Relaxed surfaces of Y4AuAl12 (Im-3m)

Miller indices refer to the conventional cell with roughly a = 8.7 Å. A slab's termination, or an adsorbate's site, needn't be the most stable one. Unless it was free, the lattice is the bulk crystal's, which may come from another functional.

A (111) slab (60 Al, 5 Au and 20 Y atoms), relaxed in r2SCAN with the first 34 atoms held:
85
Lattice="12.2487 0 0 6.1244 10.6077 0 0 0 26.8055" pbc="T T F"
Au 0 0 11.655
Al 6.124 1.408 12.651
Al 4.282 4.6 12.651
Al 7.967 4.6 12.651
Y 3.062 1.768 12.905
Y 9.187 1.768 12.905
Al 10.718 4.42 12.905
Al 13.78 4.42 12.905
Y 6.124 7.072 12.905
Al 9.187 7.072 12.905
Y 12.249 7.072 12.905
Al 15.311 7.072 12.905
Al 10.718 9.724 12.905
Al 13.78 9.724 12.905
Al 12.249 2.128 13.159
Al 7.967 9.544 13.159
Al 16.53 9.544 13.159
Au 6.124 3.536 14.155
Al 12.249 4.944 15.151
Al 10.406 8.136 15.151
Al 14.091 8.136 15.151
Y 0 0 15.405
Al 3.062 0 15.405
Y 6.124 0 15.405
Al 9.187 0 15.405
Al 1.531 2.652 15.405
Al 10.718 2.652 15.405
Y 3.062 5.304 15.405
Y 9.187 5.304 15.405
Al 4.593 7.956 15.405
Al 7.655 7.956 15.405
Al 4.282 2.472 15.659
Al 7.967 2.472 15.659
Al 6.124 5.664 15.659
Al 12.249 4.656 7.431
Al 10.156 8.28 7.431
Al 14.341 8.28 7.431
Al 3.074 0.198 7.821
Al 9.174 0.198 7.821
Al 1.709 2.563 7.821
Al 10.54 2.563 7.821
Al 4.759 7.846 7.821
Al 7.49 7.846 7.821
Y 9.287 5.362 7.903
Y 15.211 5.362 7.903
Y 12.249 10.492 7.903
Al 4.567 2.636 7.984
Al 7.682 2.636 7.984
Al 6.124 5.335 7.984
Y 0 0 8.099
Au 12.249 7.072 8.77
Al 1.906 1.1 10.175
Al 10.343 1.1 10.175
Al 6.124 8.407 10.175
Al 4.608 0.887 10.343
Al 7.641 0.887 10.343
Al 3.072 3.547 10.343
Al 9.177 3.547 10.343
Al 4.589 6.174 10.343
Al 7.66 6.174 10.343
Y 12.249 3.491 10.407
Y 9.148 8.862 10.407
Y 15.35 8.862 10.407
Y 6.124 3.536 10.573
Al 10.521 6.074 10.57
Al 13.977 6.074 10.57
Al 12.249 9.067 10.57
Au 12.249 7.072 16.446
Y 6.124 3.536 17.748
Al 2.06 1.189 17.845
Al 10.189 1.189 17.845
Al 6.124 8.229 17.845
Y 12.249 3.52 17.89
Y 9.173 8.848 17.89
Y 15.325 8.848 17.89
Al 4.705 0.862 18.029
Al 7.543 0.862 18.029
Al 3.099 3.644 18.029
Al 9.15 3.644 18.029
Al 4.518 6.102 18.029
Al 7.731 6.102 18.029
Al 10.625 6.134 18.358
Al 13.873 6.134 18.358
Al 12.249 8.947 18.358
Au 0 0 18.479

A (100) slab (36 Al, 3 Au and 12 Y atoms), relaxed in r2SCAN with the first 17 atoms held:
51
Lattice="8.6612 0 0 0 8.6612 0 0 0 26.567" pbc="T T F"
Al 2.165 0 11.981
Al 6.496 0 11.981
Al 4.331 1.725 11.981
Al 0 2.165 11.981
Al 1.725 4.331 11.981
Au 4.331 4.331 11.981
Al 6.936 4.331 11.981
Al 0 6.496 11.981
Al 4.331 6.936 11.981
Al 0 0 13.705
Al 4.331 0 14.146
Y 2.165 2.165 14.146
Y 6.496 2.165 14.146
Al 0 4.331 14.146
Y 2.165 6.496 14.146
Y 6.496 6.496 14.146
Al 4.331 4.331 14.586
Al 2.56 0 7.532
Al 6.101 0 7.532
Al 0 2.56 7.532
Al 0 6.101 7.532
Al 4.331 2.182 7.615
Al 2.182 4.331 7.615
Al 6.479 4.331 7.615
Al 4.331 6.479 7.615
Au 0 0 7.845
Al 4.331 4.331 9.339
Al 4.331 0 9.794
Y 2.141 2.141 9.79
Y 6.52 2.141 9.79
Al 0 4.331 9.794
Y 2.141 6.52 9.79
Y 6.52 6.52 9.79
Al 0 0 10.325
Au 0 0 16.231
Al 2.572 0 16.308
Al 6.089 0 16.308
Al 0 2.572 16.308
Al 0 6.089 16.308
Al 4.331 2.171 16.385
Al 2.171 4.331 16.385
Al 6.49 4.331 16.385
Al 4.331 6.49 16.385
Al 4.331 4.331 18.21
Al 4.331 0 18.357
Al 0 4.331 18.357
Y 2.13 2.13 18.511
Y 6.531 2.13 18.511
Y 2.13 6.531 18.511
Y 6.531 6.531 18.511
Al 0 0 18.971

A (110) slab (24 Al, 2 Au and 8 Y atoms), relaxed in r2SCAN with the first 13 atoms held:
34
Lattice="7.5008 0 0 -2.5003 7.0718 0 0 0 27.2372" pbc="T T F"
Y 3.75 0 11.932
Al 0.996 1.408 11.932
Y -1.25 3.536 11.932
Au 2.5 3.536 11.932
Al 4.005 5.664 11.932
Al 6.251 0.884 13.463
Al -1.25 6.188 13.463
Al 4.005 2.472 13.774
Al 0.996 4.6 13.774
Al 3.75 0 14.994
Y 1.25 1.768 14.994
Al -1.25 3.536 14.994
Y 3.75 5.304 14.994
Al 6.236 0.894 7.775
Al -1.235 6.177 7.775
Al 3.75 0 8.646
Al -1.25 3.536 8.646
Y 1.287 1.82 8.987
Y 3.714 5.252 8.987
Al 4.098 2.406 9.958
Al 0.902 4.666 9.958
Al 6.289 0.857 10.49
Al -1.288 6.215 10.49
Al 5.933 1.108 16.2
Al -0.933 5.963 16.2
Al 3.684 2.699 16.587
Al 1.317 4.373 16.587
Au 0 0 17.763
Y 3.75 0 18.072
Y -1.25 3.536 18.072
Al 1.428 2.02 18.183
Al 3.572 5.052 18.183
Al 3.644 2.727 19.384
Al 1.357 4.344 19.384

A (211) slab (36 Al, 3 Au and 12 Y atoms), relaxed in r2SCAN with the first 17 atoms held:
51
Lattice="7.5008 0 0 0 12.2487 0 0 0 25.0237" pbc="T T F"
Al 3.75 4.593 11.186
Al 3.75 7.655 11.186
Al 3.496 1.843 11.366
Al 3.496 10.406 11.366
Al 5.996 6.124 11.71
Y 6.251 3.062 12.07
Y 6.251 9.187 12.07
Al 6.505 0 12.43
Al 1.504 4.282 12.774
Al 1.504 7.967 12.774
Al 1.25 1.531 12.954
Al 1.25 10.718 12.954
Y 3.75 0 13.838
Al 3.75 3.062 13.838
Au 0 6.124 13.838
Y 3.75 6.124 13.838
Al 3.75 9.187 13.838
Al 1.294 1.319 7.51
Al 1.294 10.929 7.51
Al 3.574 0 8.015
Al 0.722 3.839 7.964
Al 0.722 8.41 7.964
Y 3.651 3.015 8.547
Y 3.651 9.234 8.547
Al 3.894 6.124 8.722
Al 6.517 1.859 9.129
Al 6.517 10.39 9.129
Al 6.081 4.665 9.326
Al 6.081 7.584 9.326
Y 1.217 6.124 10.186
Y 1.257 0 10.328
Au 5.02 0 10.274
Al 1.281 3.007 10.432
Al 1.281 9.241 10.432
Al 6.17 1.585 14.754
Al 5.99 4.277 14.848
Al 5.99 7.972 14.848
Al 6.17 10.664 14.754
Al 0.818 0 15.173
Y 1.241 3.088 15.656
Y 1.241 9.16 15.656
Al 1.72 6.124 16.183
Al 3.971 1.895 16.453
Al 3.971 10.354 16.453
Al 3.891 4.586 16.56
Al 3.891 7.663 16.56
Au 2.487 0 16.91
Y 6.466 6.124 17.195
Y 6.279 0 17.31
Al 6.093 3.125 17.318
Al 6.093 9.124 17.318

A (111) slab (120 Al, 10 Au and 40 Y atoms), relaxed in r2SCAN:
170
Lattice="12.2487 0 0 0 21.2154 0 0 0 27.8013" pbc="T T F"
Au 0 21.142 8.224
Al 1.93 5.965 8.503
Al 10.319 5.965 8.503
Al 0 9.62 8.479
Al 4.496 16.769 8.483
Al 7.752 16.769 8.483
Al 6.124 19.348 8.455
Al 4.703 0.892 8.705
Al 7.546 0.892 8.705
Y 0 3.529 8.773
Al 3.127 3.568 8.787
Al 9.121 3.568 8.787
Al 4.712 6.307 8.776
Al 7.537 6.307 8.776
Al 3.065 14.092 8.814
Al 9.183 14.092 8.814
Al 1.641 16.645 8.799
Al 10.608 16.645 8.799
Y 3.014 19.449 8.821
Y 9.234 19.449 8.821
Al 2.038 1.159 8.882
Al 10.211 1.159 8.882
Y 2.964 8.824 8.935
Y 9.285 8.824 8.935
Al 1.793 11.613 8.883
Al 10.455 11.613 8.883
Al 0 18.754 8.883
Al 6.124 8.85 9.018
Y 6.124 3.6 9.077
Al 4.584 11.521 9.053
Al 7.665 11.521 9.053
Y 0 14.076 9.122
Y 6.124 14.233 9.051
Au 0 7.264 9.849
Au 6.124 17.51 10.49
Al 4.238 2.42 11.067
Al 8.011 2.42 11.067
Al 6.124 5.793 11.138
Al 0 16.314 11.103
Y 0 0.001 11.218
Al 1.929 13.066 11.215
Al 10.32 13.066 11.215
Al 1.519 2.708 11.272
Al 10.73 2.708 11.272
Al 1.513 18.529 11.324
Al 10.736 18.529 11.324
Y 6.124 21.13 11.315
Al 3.055 21.213 11.294
Al 9.194 21.213 11.294
Y 3.104 5.332 11.399
Y 9.145 5.332 11.399
Al 4.582 8.004 11.368
Al 7.667 8.004 11.368
Al 3.072 10.613 11.401
Al 9.177 10.613 11.401
Al 4.586 13.188 11.434
Al 7.662 13.188 11.434
Al 0 5.109 11.461
Y 0 10.679 11.474
Y 3.107 15.881 11.45
Y 9.142 15.881 11.45
Al 1.761 8.124 11.623
Al 10.487 8.124 11.623
Al 4.225 18.733 11.591
Al 8.023 18.733 11.591
Y 6.124 10.607 11.691
Al 6.124 15.402 11.818
Au 6.124 3.574 12.551
Au 0 14.136 12.6
Al 0 2.079 13.575
Al 1.793 20.176 13.6
Al 10.456 20.176 13.6
Al 4.243 9.523 13.721
Al 8.006 9.523 13.721
Y 3.06 1.789 13.816
Y 9.189 1.789 13.816
Al 1.492 4.408 13.824
Al 10.757 4.408 13.824
Al 6.124 12.768 13.781
Al 4.542 20.335 13.796
Al 7.706 20.335 13.796
Y 0 7.072 13.901
Al 3.044 7.072 13.901
Y 6.124 7.072 13.901
Al 9.205 7.072 13.901
Y 0 17.679 13.901
Al 3.033 17.679 13.901
Y 6.124 17.679 13.901
Al 9.215 17.679 13.901
Al 6.124 1.376 14.02
Al 1.492 9.735 13.978
Al 10.757 9.735 13.978
Y 3.06 12.355 13.985
Y 9.189 12.355 13.985
Al 4.542 15.024 14.005
Al 7.706 15.024 14.005
Al 4.243 4.621 14.08
Al 8.006 4.621 14.08
Al 0 12.065 14.227
Al 1.793 15.183 14.201
Al 10.456 15.183 14.201
Au 0 0.008 15.201
Au 6.124 10.57 15.25
Al 6.124 19.957 15.984
Y 6.124 3.537 16.11
Al 1.761 6.019 16.178
Al 10.487 6.019 16.178
Al 4.225 16.626 16.21
Al 8.023 16.626 16.21
Y 0 3.465 16.327
Al 0 9.034 16.34
Al 4.586 0.956 16.367
Al 7.662 0.956 16.367
Al 3.072 3.53 16.4
Al 9.177 3.53 16.4
Al 4.582 6.14 16.433
Al 7.667 6.14 16.433
Y 3.104 8.812 16.403
Y 9.145 8.812 16.403
Y 3.107 19.478 16.351
Y 9.142 19.478 16.351
Al 1.519 11.435 16.529
Al 10.73 11.435 16.529
Al 3.055 14.146 16.507
Al 9.194 14.146 16.507
Y 6.124 14.229 16.486
Al 1.513 16.83 16.477
Al 10.736 16.83 16.477
Al 1.929 1.077 16.587
Al 10.32 1.077 16.587
Y 0 14.142 16.583
Al 6.124 8.351 16.663
Al 4.238 11.723 16.734
Al 8.011 11.723 16.734
Al 0 19.045 16.698
Au 6.124 17.849 17.311
Au 0 6.88 17.952
Y 0 0.067 18.679
Al 4.584 2.623 18.748
Al 7.665 2.623 18.748
Y 6.124 10.544 18.725
Al 6.124 5.294 18.783
Y 6.124 21.126 18.75
Al 1.793 2.53 18.918
Al 10.455 2.53 18.918
Y 2.964 5.319 18.867
Y 9.285 5.319 18.867
Al 2.038 12.984 18.919
Al 10.211 12.984 18.919
Al 0 16.605 18.919
Al 3.065 0.052 18.988
Al 9.183 0.052 18.988
Al 4.712 7.837 19.025
Al 7.537 7.837 19.025
Y 0 10.614 19.028
Al 3.127 10.576 19.014
Al 9.121 10.576 19.014
Y 3.014 15.91 18.98
Y 9.234 15.91 18.98
Al 1.641 18.714 19.002
Al 10.608 18.714 19.002
Al 4.703 13.251 19.096
Al 7.546 13.251 19.096
Al 0 4.523 19.322
Al 1.93 8.179 19.299
Al 10.319 8.179 19.299
Al 6.124 16.011 19.346
Al 4.496 18.59 19.319
Al 7.752 18.59 19.319
Au 0 14.217 19.577
